Relaxed structures: Cu(001) on TaN-ended TaN(10−11) (tungsten carbide structure)

The metal film is strained to fit the substrate, and the learned potential PET-MAD placed it. DFT then relaxed the substrate's upper half and the film's two nearest planes, with the rest of the film rigid.

The substrate's slab alone (40 N and 40 Ta atoms), relaxed in r2SCAN+rVV10:
80
Lattice="-2.0894 5.4745 0 -13.2993 -8.2117 0 0 0 26.2805" pbc="T T F"
Ta -12.113 -4.624 5.5
Ta -8.005 -4.624 5.5
Ta -13.158 -1.887 5.5
Ta -9.05 -1.887 5.5
Ta -4.941 -1.887 5.5
Ta -5.986 0.85 5.5
Ta -1.878 0.85 5.5
Ta -2.922 3.588 5.5
N -14.112 -5.387 5.837
N -10.004 -5.387 5.837
N -15.157 -2.65 5.837
N -11.049 -2.65 5.837
N -6.94 -2.65 5.837
N -7.985 0.087 5.837
N -3.877 0.087 5.837
N -4.921 2.825 5.837
Ta -13.153 -6.589 7.373
Ta -14.198 -3.852 7.373
Ta -10.09 -3.852 7.373
Ta -11.134 -1.114 7.373
Ta -7.026 -1.114 7.373
Ta -2.918 -1.114 7.373
Ta -8.071 1.623 7.373
Ta -3.962 1.623 7.373
N -12.133 -4.631 7.665
N -8.025 -4.631 7.665
N -13.178 -1.894 7.665
N -9.07 -1.894 7.665
N -4.961 -1.894 7.665
N -6.006 0.843 7.665
N -1.898 0.843 7.665
N -2.942 3.58 7.665
Ta -11.139 -5.819 9.279
Ta -12.184 -3.082 9.279
Ta -8.076 -3.082 9.279
Ta -9.121 -0.345 9.279
Ta -5.012 -0.345 9.279
Ta -0.904 -0.345 9.279
Ta -6.057 2.392 9.279
Ta -1.949 2.392 9.279
N -13.194 -6.603 9.597
N -14.238 -3.866 9.597
N -10.13 -3.866 9.597
N -11.175 -1.129 9.597
N -7.066 -1.129 9.597
N -2.958 -1.129 9.597
N -8.111 1.608 9.597
N -4.003 1.608 9.597
Ta -13.239 -5.051 11.195
Ta -9.131 -5.051 11.195
Ta -14.284 -2.314 11.195
Ta -10.175 -2.314 11.195
Ta -6.067 -2.314 11.195
Ta -7.112 0.423 11.195
Ta -3.003 0.423 11.195
Ta -4.048 3.16 11.195
N -11.178 -5.832 11.507
N -12.223 -3.095 11.507
N -8.115 -3.095 11.507
N -9.159 -0.358 11.507
N -5.051 -0.358 11.507
N -0.943 -0.358 11.507
N -6.096 2.38 11.507
N -1.988 2.38 11.507
Ta -11.147 -4.251 13.068
Ta -7.039 -4.251 13.068
Ta -12.192 -1.514 13.068
Ta -8.084 -1.514 13.068
Ta -3.975 -1.514 13.068
Ta -5.02 1.223 13.068
Ta -0.912 1.223 13.068
Ta -1.957 3.961 13.068
N -13.384 -5.105 13.332
N -9.276 -5.105 13.332
N -14.429 -2.368 13.332
N -10.321 -2.368 13.332
N -6.212 -2.368 13.332
N -7.257 0.37 13.332
N -3.149 0.37 13.332
N -4.193 3.107 13.332

The strained film alone (56 Cu atoms), relaxed in r2SCAN+rVV10:
56
Lattice="-2.0894 5.4745 0 -13.2993 -8.2117 0 0 0 26.2805" pbc="T T F"
Cu -12.776 -7.797 15.631
Cu -11.174 -5.841 15.631
Cu -13.02 -4.082 15.631
Cu -9.573 -3.886 15.631
Cu -6.126 -3.691 15.631
Cu -11.418 -2.127 15.631
Cu -7.971 -1.931 15.631
Cu -4.525 -1.736 15.631
Cu -9.817 -0.172 15.631
Cu -6.37 0.024 15.631
Cu -2.923 0.22 15.631
Cu -4.769 1.979 15.631
Cu -1.322 2.175 15.631
Cu -3.167 3.934 15.631
Cu -12.897 -5.938 17.364
Cu -9.45 -5.742 17.364
Cu -14.743 -4.178 17.364
Cu -11.296 -3.983 17.364
Cu -7.849 -3.787 17.364
Cu -13.141 -2.223 17.364
Cu -9.694 -2.027 17.364
Cu -6.248 -1.832 17.364
Cu -2.801 -1.636 17.364
Cu -8.093 -0.072 17.364
Cu -4.646 0.123 17.364
Cu -1.199 0.319 17.364
Cu -6.491 1.883 17.364
Cu -3.045 2.079 17.364
Cu -12.775 -7.794 19.177
Cu -11.174 -5.838 19.177
Cu -13.019 -4.079 19.177
Cu -9.572 -3.883 19.177
Cu -6.126 -3.688 19.177
Cu -11.418 -2.124 19.177
Cu -7.971 -1.928 19.177
Cu -4.524 -1.733 19.177
Cu -9.816 -0.168 19.177
Cu -6.37 0.027 19.177
Cu -2.923 0.223 19.177
Cu -4.768 1.982 19.177
Cu -1.321 2.178 19.177
Cu -3.167 3.937 19.177
Cu -12.897 -5.936 20.957
Cu -9.45 -5.741 20.957
Cu -14.743 -4.176 20.957
Cu -11.296 -3.981 20.957
Cu -7.849 -3.785 20.957
Cu -13.141 -2.221 20.957
Cu -9.694 -2.026 20.957
Cu -6.248 -1.83 20.957
Cu -2.801 -1.635 20.957
Cu -8.093 -0.071 20.957
Cu -4.646 0.125 20.957
Cu -1.199 0.32 20.957
Cu -6.492 1.885 20.957
Cu -3.045 2.08 20.957
